Relaxed structures from a DFT study of these cases:
- ZrCl4 adsorbed on a full inhibitor layer of (dimethylamino)trimethylsilane (bound by SiMe3(NMe2) → SiC5H14N* + ½ H2; 2.0 per nm²) on bare W(110)
- the reaction ZrCl4 → ZrCl3* + Cl* at a full inhibitor layer of (dimethylamino)trimethylsilane (bound by SiMe3(NMe2) → SiC5H14N* + ½ H2; 2.0 per nm²) on bare W(110)
- ZrCl4 adsorbed on a full inhibitor layer of (dimethylamino)trimethylsilane (bound by SiMe3(NMe2) → SiC5H14N* + ½ H2; 2.0 per nm²), less one molecule per cell, on bare W(110)
- the reaction ZrCl4 → ZrCl3* + Cl* at a full inhibitor layer of (dimethylamino)trimethylsilane (bound by SiMe3(NMe2) → SiC5H14N* + ½ H2; 2.0 per nm²), less one molecule per cell, on bare W(110)

They can include metastable forms and reference structures, such as a clean host or a free molecule. Learned potentials proposed many of the starting structures, and made any amorphous part.

A slab (C15Cl4H42N3Si3W84Zr), relaxed in r2SCAN+rVV10 with the first 42 atoms held:
152
Lattice="12.9382 0 0 -5.9863 11.47 0 0 0 27.5" pbc="T T F"
W 3.862 0.273 6
W 11.586 0.819 6
W 6.373 1.365 6
W 1.159 1.912 6
W 8.883 2.458 6
W 3.669 3.004 6
W -1.545 3.55 6
W 6.179 4.096 6
W 0.965 4.643 6
W 8.69 5.189 6
W 3.476 5.735 6
W -1.738 6.281 6
W 5.986 6.827 6
W 0.772 7.374 6
W 8.497 7.92 6
W 3.283 8.466 6
W -1.931 9.012 6
W 5.793 9.558 6
W 0.579 10.104 6
W -4.635 10.651 6
W 3.09 11.197 6
W 0 0 8.235
W 7.724 0.546 8.235
W 2.51 1.092 8.235
W 10.235 1.639 8.235
W 5.021 2.185 8.235
W -0.193 2.731 8.235
W 7.531 3.277 8.235
W 2.317 3.823 8.235
W 10.042 4.37 8.235
W 4.828 4.916 8.235
W -0.386 5.462 8.235
W 7.338 6.008 8.235
W 2.124 6.554 8.235
W -3.09 7.101 8.235
W 4.635 7.647 8.235
W -0.579 8.193 8.235
W 7.145 8.739 8.235
W 1.931 9.285 8.235
W -3.283 9.832 8.235
W 4.441 10.378 8.235
W -0.772 10.924 8.235
W 6.363 1.361 10.449
W -1.534 3.555 10.448
W 6.209 4.088 10.427
W 3.858 0.265 10.47
W 11.592 0.818 10.479
W 1.164 1.902 10.495
W 8.894 2.475 10.488
W 3.654 2.978 10.462
W 0.967 4.636 10.486
W 8.687 5.2 10.474
W 3.464 5.757 10.463
W -1.747 6.26 10.486
W 5.988 6.84 10.455
W 0.783 7.391 10.487
W 8.491 7.909 10.484
W 3.265 8.475 10.488
W -1.931 9.003 10.464
W 5.809 9.557 10.476
W 0.578 10.105 10.485
W -4.629 10.649 10.488
W 3.073 11.19 10.472
W 4.842 4.866 12.507
W 10.21 1.696 12.584
W 5.027 2.156 12.596
W -0.166 2.712 12.647
W 7.493 3.278 12.613
W -0.398 5.425 12.596
W -3.116 7.086 12.642
W -0.582 8.177 12.608
W -3.305 9.819 12.598
W 4.384 10.418 12.61
W -0.753 10.908 12.6
W -0.014 0.024 12.724
W 7.722 0.539 12.657
W 2.321 3.802 12.688
W 7.353 5.997 12.656
W 2.167 6.573 12.718
W 4.594 7.659 12.663
W 7.122 8.765 12.662
W 2.567 1.085 12.777
W 10.078 4.35 12.828
W 1.881 9.239 12.821
C 9.373 0.347 14.29
H 4.22 11.008 14.496
C -0.215 1.31 14.604
H 9.862 1.25 14.739
H -0.057 2.439 14.689
Cl 6.949 4.852 14.905
Cl 2.023 5.202 14.899
Cl 5.831 8.034 14.945
C 10.024 4.024 14.998
Zr 4.504 5.809 14.993
H -2.801 7.539 15.011
H 11.749 1.154 15.086
N 2.69 0.885 15.182
H 4.384 2.163 15.242
H -2.967 10.242 15.18
H -1.519 11.273 15.165
H 10.821 3.332 15.305
H 9.079 3.547 15.291
N 1.798 9.516 15.306
H -0.274 9.941 15.27
H 6.176 1.016 15.487
H 0.13 8.235 15.47
H 2.859 2.951 15.641
H -0.432 6.039 15.616
H 8.513 7.16 15.633
C -2.524 11.162 15.574
Si 2.323 11.213 15.717
C 3.426 2.036 15.761
H 2.3 7.536 15.788
H 3.674 8.667 15.814
C 0.411 9.255 15.753
H -5.086 9.746 15.759
Si 1.013 0.773 15.883
C -3.364 7.108 15.864
C 2.626 8.54 16.056
C 6.93 0.864 16.254
Si -2.695 5.41 16.272
H 7.371 1.845 16.466
C -0.862 5.634 16.538
C -5.292 10.516 16.501
H -3.159 7.783 16.704
H -2.446 11.075 16.669
H 3.632 1.882 16.826
H -0.337 4.703 16.755
H 0.322 9.347 16.845
H 6.59 10.437 16.769
H 4.363 10.514 17.019
H 1.069 2.951 17.144
H 2.493 8.657 17.138
H 6.462 0.507 17.177
C 3.491 11.149 17.187
H -0.656 6.34 17.347
H 9.836 0.698 17.367
C 0.896 1.898 17.377
Cl 4.438 5.079 17.35
H -4.71 10.304 17.401
H 7.799 6.133 17.645
H -0.117 1.808 17.783
H 7.478 4.405 17.822
N 9.538 4.957 17.797
H 9.431 2.858 18.119
C 8.151 5.221 18.127
H 3.001 10.812 18.103
H 1.589 1.616 18.173
H 11.061 3.565 18.189
C 10.011 3.745 18.429
H 8.038 5.347 19.211
H 9.926 3.819 19.52

A slab (C15Cl4H42N3Si3W84Zr), relaxed in r2SCAN+rVV10 with the first 42 atoms held:
152
Lattice="12.9382 0 0 -5.9863 11.47 0 0 0 27.5" pbc="T T F"
W 3.862 0.273 6
W 11.586 0.819 6
W 6.373 1.365 6
W 1.159 1.912 6
W 8.883 2.458 6
W 3.669 3.004 6
W -1.545 3.55 6
W 6.179 4.096 6
W 0.965 4.643 6
W 8.69 5.189 6
W 3.476 5.735 6
W -1.738 6.281 6
W 5.986 6.827 6
W 0.772 7.374 6
W 8.497 7.92 6
W 3.283 8.466 6
W -1.931 9.012 6
W 5.793 9.558 6
W 0.579 10.104 6
W -4.635 10.651 6
W 3.09 11.197 6
W 0 0 8.235
W 7.724 0.546 8.235
W 2.51 1.092 8.235
W 10.235 1.639 8.235
W 5.021 2.185 8.235
W -0.193 2.731 8.235
W 7.531 3.277 8.235
W 2.317 3.823 8.235
W 10.042 4.37 8.235
W 4.828 4.916 8.235
W -0.386 5.462 8.235
W 7.338 6.008 8.235
W 2.124 6.554 8.235
W -3.09 7.101 8.235
W 4.635 7.647 8.235
W -0.579 8.193 8.235
W 7.145 8.739 8.235
W 1.931 9.285 8.235
W -3.283 9.832 8.235
W 4.441 10.378 8.235
W -0.772 10.924 8.235
W 6.209 4.086 10.428
W 3.852 0.267 10.472
W 11.587 0.815 10.478
W 6.358 1.365 10.454
W 1.156 1.905 10.498
W 8.877 2.448 10.468
W 3.652 2.977 10.463
W -1.54 3.56 10.453
W 0.981 4.637 10.476
W 8.69 5.207 10.478
W 3.459 5.763 10.458
W -1.737 6.287 10.475
W 5.99 6.841 10.458
W 0.785 7.387 10.494
W 8.488 7.921 10.481
W 3.275 8.473 10.494
W -1.941 8.999 10.478
W 5.811 9.558 10.479
W 0.58 10.106 10.482
W -4.629 10.65 10.493
W 3.073 11.183 10.473
W 4.851 4.865 12.491
W 10.199 1.706 12.602
W 5.023 2.163 12.607
W -0.186 2.727 12.647
W 10.023 4.324 12.603
W -0.414 5.478 12.625
W -0.557 8.219 12.619
W -3.29 9.789 12.618
W 4.397 10.42 12.612
W -0.753 10.913 12.597
W 12.917 0.025 12.722
W 7.722 0.546 12.655
W 7.49 3.281 12.657
W 2.308 3.809 12.679
W 7.365 5.987 12.665
W 2.169 6.573 12.729
W -3.055 7.047 12.728
W 4.61 7.654 12.67
W 7.15 8.758 12.672
W 2.556 1.106 12.765
W 1.891 9.244 12.825
C 9.364 0.352 14.281
C -2.17 5.626 14.369
H -1.036 5.393 14.516
H 4.212 11.016 14.495
C -0.257 1.336 14.587
H 10.322 4.573 14.558
H 9.848 1.286 14.698
H -0.196 2.48 14.659
Cl 7.22 4.786 14.896
Cl 2.146 5.202 14.935
Zr 4.694 5.695 14.987
Cl 5.91 7.973 14.96
H 11.716 1.122 15.063
H -3.218 10.266 15.114
H -1.661 11.13 15.106
N 2.66 0.915 15.156
H 4.451 2.05 15.19
N 1.818 9.538 15.295
H -0.24 10.014 15.32
H 0.123 8.292 15.377
H 6.082 0.852 15.495
C -2.668 11.122 15.522
H 3.005 2.95 15.645
C 3.499 1.992 15.732
C 0.434 9.277 15.74
Si 2.319 11.237 15.713
H 2.351 7.559 15.753
H 3.705 8.702 15.772
Si 0.99 0.928 15.888
H 7.574 9.935 15.935
H -4.057 7.969 15.981
H -2.396 8.554 16.006
C 2.661 8.565 16.03
C 6.877 0.832 16.234
Si -2.381 6.15 16.221
H 7.224 1.863 16.347
H 0.117 6.529 16.367
H 10.847 3.417 16.473
C -3.086 7.845 16.464
H 9.133 2.997 16.579
H -2.598 10.998 16.613
C -5.392 10.75 16.658
H 3.725 1.802 16.788
H 0.357 9.285 16.837
H 1.12 3.222 16.895
C 9.93 3.6 17.042
N 9.584 5.001 17.047
C -0.662 6.055 16.962
H 4.352 10.569 17.033
H -0.367 5.011 17.095
H 2.536 8.676 17.114
H 6.527 10.808 17.051
H 6.482 0.503 17.2
C 3.467 11.186 17.198
C 0.932 2.208 17.253
Cl 4.639 4.798 17.292
H 9.788 0.738 17.401
H -3.176 8.089 17.527
H -4.734 10.503 17.493
H 7.589 4.635 17.623
H -0.072 2.188 17.688
H 8.088 6.317 17.712
C 8.428 5.294 17.869
H -0.67 6.518 17.953
H 1.641 2.006 18.06
H 10.089 3.218 18.062
H 2.967 10.824 18.1
H 8.652 5.165 18.938

A slab (C15H42N3Si3W84), relaxed in r2SCAN+rVV10 with the first 42 atoms held:
147
Lattice="12.9382 0 0 -5.9863 11.47 0 0 0 25" pbc="T T F"
W 3.862 0.273 6
W 11.586 0.819 6
W 6.373 1.365 6
W 1.159 1.912 6
W 8.883 2.458 6
W 3.669 3.004 6
W -1.545 3.55 6
W 6.179 4.096 6
W 0.965 4.643 6
W 8.69 5.189 6
W 3.476 5.735 6
W -1.738 6.281 6
W 5.986 6.827 6
W 0.772 7.374 6
W 8.497 7.92 6
W 3.283 8.466 6
W -1.931 9.012 6
W 5.793 9.558 6
W 0.579 10.104 6
W -4.635 10.651 6
W 3.09 11.197 6
W 0 0 8.235
W 7.724 0.546 8.235
W 2.51 1.092 8.235
W 10.235 1.639 8.235
W 5.021 2.185 8.235
W -0.193 2.731 8.235
W 7.531 3.277 8.235
W 2.317 3.823 8.235
W 10.042 4.37 8.235
W 4.828 4.916 8.235
W -0.386 5.462 8.235
W 7.338 6.008 8.235
W 2.124 6.554 8.235
W -3.09 7.101 8.235
W 4.635 7.647 8.235
W -0.579 8.193 8.235
W 7.145 8.739 8.235
W 1.931 9.285 8.235
W -3.283 9.832 8.235
W 4.441 10.378 8.235
W -0.772 10.924 8.235
W 3.861 0.27 10.47
W 11.584 0.816 10.482
W 6.358 1.364 10.455
W 1.152 1.901 10.49
W 8.875 2.454 10.471
W 3.658 2.989 10.472
W -1.54 3.563 10.466
W 6.183 4.1 10.464
W 0.971 4.636 10.46
W 8.689 5.207 10.478
W 3.481 5.738 10.464
W -1.741 6.283 10.48
W 5.985 6.829 10.478
W 0.781 7.38 10.487
W 8.49 7.926 10.463
W 3.288 8.471 10.488
W -1.939 9.001 10.474
W 5.81 9.562 10.462
W 0.581 10.107 10.484
W -4.621 10.663 10.475
W 3.071 11.181 10.475
W 10.189 1.696 12.612
W 5.051 2.18 12.596
W 7.515 3.302 12.626
W 2.308 3.817 12.607
W 10.005 4.33 12.635
W 4.801 4.91 12.614
W 2.125 6.552 12.626
W 4.628 7.664 12.632
W -0.563 8.228 12.621
W 7.152 8.747 12.606
W -3.275 9.8 12.601
W 4.427 10.37 12.629
W -0.75 10.916 12.624
W -0.011 0.032 12.698
W 7.731 0.519 12.662
W -0.172 2.73 12.658
W -0.382 5.468 12.675
W 7.32 6.007 12.662
W -3.067 7.068 12.709
W 2.563 1.083 12.766
W 1.899 9.235 12.818
C 9.386 0.299 14.3
C -2.198 5.678 14.348
H 10.41 4.57 14.545
H 4.293 11.015 14.485
C -0.278 1.353 14.579
H -1.059 5.61 14.581
H 9.821 1.246 14.734
H -0.031 2.458 14.71
H 7.08 5.763 14.942
H 11.684 1.249 15.068
N 2.607 1.039 15.178
N 1.956 9.343 15.221
H 4.526 0.198 15.342
H 4.093 2.545 15.29
H -2.766 10.482 15.349
H 2.438 3.152 15.402
H 2.623 7.349 15.421
H 3.921 8.546 15.433
H -5.032 9.699 15.397
H -0.133 9.671 15.418
H 6.365 1.027 15.54
H 0.376 7.977 15.478
H 8.05 3.586 15.602
C 3.102 2.337 15.706
Si 2.406 11.045 15.707
C -2.469 11.468 15.705
Si 0.934 0.695 15.806
H 7.597 7.234 15.823
C 2.907 8.343 15.78
H -3.337 8.459 15.838
C 0.634 8.994 15.794
C 7.421 6.165 15.936
Si -2.766 6.084 16.126
C -5.309 10.366 16.216
C 6.988 0.622 16.335
N 8.581 5.471 16.42
H 6.558 10.224 16.391
C -2.731 7.89 16.542
H -1.713 8.276 16.479
C 8.33 4.051 16.564
H 6.556 6.011 16.595
H 3.526 0 16.807
H 3.171 2.314 16.8
H 7.449 1.466 16.857
H 9.214 3.535 16.943
H -1.456 4.106 16.914
H 2.88 8.349 16.876
H 0.659 9.028 16.894
H 4.463 10.338 16.989
H 6.369 0.09 17.062
H -0.574 5.607 17.145
H -4.777 10.076 17.125
C -1.566 5.15 17.221
C 3.566 10.926 17.183
H 0.733 2.684 17.339
H 7.505 3.883 17.267
H 9.867 0.471 17.447
C 0.706 1.598 17.44
H -3.105 8.056 17.556
H -0.278 1.327 17.836
H 3.073 10.504 18.064
H 1.443 1.306 18.193
H -1.868 5.17 18.27

A slab (C15H42N3Si3W84), relaxed in r2SCAN+rVV10 with the first 42 atoms held:
147
Lattice="12.9382 0 0 -5.9863 11.47 0 0 0 25" pbc="T T F"
W 3.862 0.273 6
W 11.586 0.819 6
W 6.373 1.365 6
W 1.159 1.912 6
W 8.883 2.458 6
W 3.669 3.004 6
W -1.545 3.55 6
W 6.179 4.096 6
W 0.965 4.643 6
W 8.69 5.189 6
W 3.476 5.735 6
W -1.738 6.281 6
W 5.986 6.827 6
W 0.772 7.374 6
W 8.497 7.92 6
W 3.283 8.466 6
W -1.931 9.012 6
W 5.793 9.558 6
W 0.579 10.104 6
W -4.635 10.651 6
W 3.09 11.197 6
W 0 0 8.235
W 7.724 0.546 8.235
W 2.51 1.092 8.235
W 10.235 1.639 8.235
W 5.021 2.185 8.235
W -0.193 2.731 8.235
W 7.531 3.277 8.235
W 2.317 3.823 8.235
W 10.042 4.37 8.235
W 4.828 4.916 8.235
W -0.386 5.462 8.235
W 7.338 6.008 8.235
W 2.124 6.554 8.235
W -3.09 7.101 8.235
W 4.635 7.647 8.235
W -0.579 8.193 8.235
W 7.145 8.739 8.235
W 1.931 9.285 8.235
W -3.283 9.832 8.235
W 4.441 10.378 8.235
W -0.772 10.924 8.235
W 3.862 0.27 10.472
W 11.584 0.816 10.481
W 6.359 1.364 10.455
W 1.152 1.901 10.49
W 8.875 2.454 10.469
W 3.658 2.989 10.473
W -1.541 3.563 10.465
W 6.184 4.1 10.464
W 0.971 4.635 10.461
W 8.689 5.206 10.478
W 3.481 5.738 10.464
W -1.74 6.283 10.48
W 5.985 6.829 10.48
W 0.781 7.38 10.488
W 8.49 7.925 10.464
W 3.289 8.471 10.488
W -1.939 9.001 10.476
W 5.811 9.562 10.461
W 0.582 10.107 10.484
W -4.621 10.664 10.476
W 3.071 11.181 10.474
W 10.189 1.696 12.611
W 5.05 2.181 12.596
W 7.514 3.302 12.627
W 2.307 3.817 12.607
W 10.003 4.332 12.636
W 4.801 4.911 12.615
W 2.125 6.553 12.626
W 4.628 7.664 12.632
W -0.562 8.227 12.62
W 7.155 8.75 12.607
W -3.274 9.798 12.604
W 4.428 10.371 12.628
W -0.749 10.916 12.625
W -0.01 0.033 12.7
W 7.732 0.52 12.662
W -0.174 2.73 12.658
W -0.386 5.469 12.675
W 7.318 6.007 12.663
W -3.071 7.066 12.708
W 2.563 1.085 12.768
W 1.901 9.236 12.817
C 9.395 0.298 14.3
C -2.204 5.676 14.351
H 4.305 11.018 14.483
C -0.269 1.358 14.583
H 10.399 4.573 14.554
H -1.066 5.603 14.586
H 9.831 1.246 14.731
H -0.038 2.467 14.708
H 7.061 5.766 14.956
H 11.693 1.244 15.07
N 2.621 1.06 15.18
N 1.959 9.348 15.221
H 4.54 0.218 15.342
H 4.113 2.559 15.275
H 2.462 3.176 15.391
H 2.616 7.349 15.412
H 3.92 8.539 15.432
H -5.064 9.73 15.406
H -0.127 9.689 15.416
H -2.754 10.505 15.369
H 6.392 1.05 15.543
H 0.37 7.991 15.476
H 8.086 3.603 15.648
C 3.533 0.023 15.713
C 3.123 2.359 15.697
Si 2.418 11.047 15.708
Si 0.948 0.723 15.816
H 7.611 7.267 15.762
C 2.904 8.34 15.776
H -3.37 8.472 15.811
C 0.634 9.006 15.792
C 7.417 6.208 15.926
Si -2.773 6.111 16.124
C -5.297 10.398 16.238
C 7.007 0.633 16.338
N 8.57 5.516 16.433
H -1.719 8.319 16.384
C -2.729 7.925 16.501
H 6.577 10.275 16.461
C 8.308 4.101 16.609
H 6.556 6.1 16.601
H 3.549 0.035 16.815
H 3.199 2.344 16.791
H 7.476 1.469 16.867
H -1.458 4.144 16.927
H 2.875 8.341 16.873
H 0.659 9.041 16.892
H 4.459 10.304 16.999
H 6.38 0.103 17.059
H 9.163 3.598 17.066
H -4.73 10.097 17.123
C -1.581 5.186 17.235
H -0.592 5.652 17.177
C 3.577 10.917 17.184
H 0.776 2.732 17.325
H 7.436 3.962 17.263
H 9.904 0.456 17.438
C 0.725 1.648 17.439
H -3.062 8.111 17.525
H -0.268 1.403 17.83
H 3.069 10.518 18.067
H 1.451 1.35 18.2
H -1.899 5.2 18.28

A slab (C15Cl4H42N3Si3W84Zr), relaxed in r2SCAN+rVV10 with the first 42 atoms held:
152
Lattice="12.9382 0 0 -5.9863 11.47 0 0 0 27.5" pbc="T T F"
W 3.862 0.273 6
W 11.586 0.819 6
W 6.373 1.365 6
W 1.159 1.912 6
W 8.883 2.458 6
W 3.669 3.004 6
W -1.545 3.55 6
W 6.179 4.096 6
W 0.965 4.643 6
W 8.69 5.189 6
W 3.476 5.735 6
W -1.738 6.281 6
W 5.986 6.827 6
W 0.772 7.374 6
W 8.497 7.92 6
W 3.283 8.466 6
W -1.931 9.012 6
W 5.793 9.558 6
W 0.579 10.104 6
W -4.635 10.651 6
W 3.09 11.197 6
W 0 0 8.235
W 7.724 0.546 8.235
W 2.51 1.092 8.235
W 10.235 1.639 8.235
W 5.021 2.185 8.235
W -0.193 2.731 8.235
W 7.531 3.277 8.235
W 2.317 3.823 8.235
W 10.042 4.37 8.235
W 4.828 4.916 8.235
W -0.386 5.462 8.235
W 7.338 6.008 8.235
W 2.124 6.554 8.235
W -3.09 7.101 8.235
W 4.635 7.647 8.235
W -0.579 8.193 8.235
W 7.145 8.739 8.235
W 1.931 9.285 8.235
W -3.283 9.832 8.235
W 4.441 10.378 8.235
W -0.772 10.924 8.235
W 6.197 4.084 10.443
W 3.452 5.754 10.448
W 3.857 0.272 10.467
W 11.583 0.81 10.469
W 6.364 1.374 10.463
W 1.151 1.901 10.495
W 8.878 2.457 10.477
W 3.656 2.979 10.464
W -1.541 3.574 10.481
W 0.964 4.634 10.498
W 8.683 5.188 10.463
W -1.737 6.28 10.467
W 5.977 6.829 10.476
W 0.775 7.371 10.504
W 8.494 7.915 10.47
W 3.28 8.477 10.484
W -1.925 9.009 10.454
W 5.811 9.548 10.478
W 0.582 10.113 10.481
W -4.628 10.645 10.483
W 3.073 11.184 10.473
W 10.197 1.678 12.595
W 5.032 2.195 12.61
W -0.19 2.631 12.647
W 10.086 4.342 12.64
W 4.79 4.912 12.576
W 7.417 5.979 12.61
W 2.162 6.605 12.642
W -3.078 7.128 12.592
W -0.597 8.195 12.606
W -3.299 9.819 12.593
W 4.393 10.396 12.603
W -0.754 10.926 12.601
W 7.717 0.549 12.664
W 7.498 3.277 12.691
W 2.29 3.779 12.654
W 4.63 7.607 12.693
W 7.142 8.762 12.685
W 6.929 11.465 12.724
W 2.56 1.08 12.752
W -0.477 5.465 12.833
W 1.878 9.236 12.812
C 9.377 0.315 14.285
H 4.227 10.976 14.484
C -0.202 1.222 14.627
Cl 1.45 5.232 14.559
H 9.867 1.243 14.708
H -0.001 2.339 14.699
H 10.304 4.272 14.67
C -1.622 4.797 14.713
Cl 7.716 4.642 15.009
Cl 6.047 7.992 14.977
H 11.764 1.089 15.118
H -1.01 3.953 15.071
Zr 5.426 5.53 15.052
H -1.461 11.343 15.112
N 2.708 0.896 15.162
H 4.365 2.214 15.205
N 1.833 9.469 15.249
H -2.877 10.273 15.196
H -0.238 9.904 15.326
H -2.164 8.045 15.364
H 0.172 8.187 15.372
H 6.204 0.979 15.518
H 2.815 2.989 15.519
H 2.426 7.47 15.57
C -2.451 11.212 15.556
C 3.395 2.09 15.705
H -3.744 7.351 15.698
H 3.74 8.638 15.656
C 0.464 9.181 15.727
Si 2.347 11.154 15.71
H -4.948 9.688 15.813
Si 1.051 0.719 15.891
C 2.702 8.465 15.914
C -2.724 7.444 16.086
C 6.946 0.779 16.287
Si -1.904 5.783 16.309
C -5.172 10.463 16.544
H 7.39 1.743 16.559
H -2.335 11.153 16.65
H 3.578 1.993 16.782
H 10.972 3.042 16.848
H 0.493 6.529 16.759
H 0.415 9.183 16.826
H 6.72 10.346 16.838
Cl 3.951 5.156 16.931
H -2.769 8.004 17.026
H 2.586 8.504 17.004
H 4.395 10.439 16.984
H 1.013 2.916 17.11
H 9.233 2.862 17.124
H 6.465 0.372 17.181
C 3.509 11.044 17.182
N 9.96 4.83 17.287
C -0.3 5.978 17.262
H 9.827 0.587 17.427
C 0.913 1.86 17.374
C 10.135 3.408 17.447
H -4.561 10.297 17.435
H 0.106 4.998 17.527
H -0.077 1.72 17.82
H 7.942 4.812 17.893
H 8.714 6.401 17.909
C 8.885 5.342 18.102
H 3.019 10.64 18.073
H 1.65 1.641 18.151
H -0.528 6.493 18.201
H 10.326 3.128 18.495
H 9.09 5.22 19.177

A slab (C15Cl4H42N3Si3W84Zr), relaxed in r2SCAN+rVV10 with the first 42 atoms held:
152
Lattice="12.9382 0 0 -5.9863 11.47 0 0 0 27.5" pbc="T T F"
W 3.862 0.273 6
W 11.586 0.819 6
W 6.373 1.365 6
W 1.159 1.912 6
W 8.883 2.458 6
W 3.669 3.004 6
W -1.545 3.55 6
W 6.179 4.096 6
W 0.965 4.643 6
W 8.69 5.189 6
W 3.476 5.735 6
W -1.738 6.281 6
W 5.986 6.827 6
W 0.772 7.374 6
W 8.497 7.92 6
W 3.283 8.466 6
W -1.931 9.012 6
W 5.793 9.558 6
W 0.579 10.104 6
W -4.635 10.651 6
W 3.09 11.197 6
W 0 0 8.235
W 7.724 0.546 8.235
W 2.51 1.092 8.235
W 10.235 1.639 8.235
W 5.021 2.185 8.235
W -0.193 2.731 8.235
W 7.531 3.277 8.235
W 2.317 3.823 8.235
W 10.042 4.37 8.235
W 4.828 4.916 8.235
W -0.386 5.462 8.235
W 7.338 6.008 8.235
W 2.124 6.554 8.235
W -3.09 7.101 8.235
W 4.635 7.647 8.235
W -0.579 8.193 8.235
W 7.145 8.739 8.235
W 1.931 9.285 8.235
W -3.283 9.832 8.235
W 4.441 10.378 8.235
W -0.772 10.924 8.235
W 3.456 5.733 10.448
W 3.868 0.274 10.468
W 11.581 0.816 10.471
W 6.369 1.38 10.47
W 1.155 1.906 10.49
W 8.877 2.462 10.481
W 3.662 2.977 10.468
W -1.541 3.574 10.478
W 6.192 4.1 10.464
W 0.961 4.633 10.493
W 8.666 5.176 10.469
W -1.747 6.276 10.475
W 5.977 6.831 10.462
W 0.766 7.365 10.505
W 8.492 7.915 10.463
W 3.286 8.468 10.483
W -1.923 9.01 10.457
W 5.812 9.56 10.456
W 0.584 10.11 10.478
W -4.618 10.659 10.472
W 3.073 11.181 10.471
W 10.202 1.664 12.59
W 5.038 2.196 12.627
W 4.802 4.926 12.597
W 2.164 6.571 12.618
W -3.097 7.126 12.574
W 4.623 7.654 12.611
W -0.598 8.189 12.613
W 7.131 8.777 12.602
W -3.28 9.82 12.583
W 4.421 10.372 12.616
W -0.735 10.927 12.612
W 12.914 0.014 12.691
W 7.745 0.487 12.653
W -0.193 2.645 12.652
W 7.543 3.273 12.744
W 2.301 3.763 12.652
W 10.055 4.355 12.658
W 7.315 6.03 12.696
W 2.567 1.076 12.755
W -0.491 5.455 12.835
W 1.9 9.206 12.82
C 9.354 0.306 14.312
H 4.236 11.012 14.502
C -0.234 1.307 14.602
Cl 1.481 5.216 14.559
H 9.803 1.241 14.749
H 10.171 4.535 14.684
C -1.65 4.789 14.709
H 0.204 2.334 14.757
H -1.209 3.838 15.049
H 11.73 1.312 15.108
Zr 5.845 4.601 15.071
H -3 10.082 15.1
N 2.602 0.711 15.158
Cl 7.278 6.592 15.237
N 2.096 9.291 15.206
H -1.562 11.12 15.185
H 4.235 2.024 15.342
Cl 7.794 3.13 15.278
H 3.027 7.395 15.393
H 0.682 7.751 15.437
H 4.155 8.753 15.39
H -0.005 9.379 15.443
H 7.832 9.457 15.358
H -1.697 8.035 15.492
C -2.588 10.997 15.538
H 6.146 0.724 15.576
H 2.668 2.788 15.616
C 3.178 8.415 15.745
Si 2.364 11.021 15.72
Si 0.91 0.468 15.793
C 3.243 1.883 15.796
C 0.833 8.774 15.784
H -3.341 7.612 15.926
C 7.506 10.139 16.145
C -2.299 7.514 16.238
H 6.424 10.013 16.239
C 6.782 0.327 16.365
Si -1.774 5.728 16.355
H -2.567 10.867 16.632
Cl 4.223 4.92 16.841
H 3.166 8.414 16.84
H 3.373 1.738 16.875
H 10.792 2.999 16.916
H 0.868 8.771 16.883
H 7.06 1.149 17.026
H 0.668 6.169 16.962
H 4.476 10.583 17.043
H 0.234 11.073 16.959
H -4.975 9.831 17.09
H -2.178 8.02 17.201
C 3.502 11.04 17.216
N 9.943 4.889 17.273
C -0.175 5.59 17.334
H 0.922 2.401 17.405
H 0.155 4.55 17.399
H 9.652 0.617 17.492
C 0.761 1.322 17.458
C 10.189 3.52 17.667
H -0.253 1.155 17.836
H 9.239 2.975 17.759
H 8.827 6.569 17.853
H 3.047 10.547 18.08
H 1.452 0.914 18.201
H 8.051 5.018 18.173
C 9.017 5.545 18.17
H -0.387 5.923 18.356
H 10.712 3.439 18.635
H 9.38 5.566 19.211
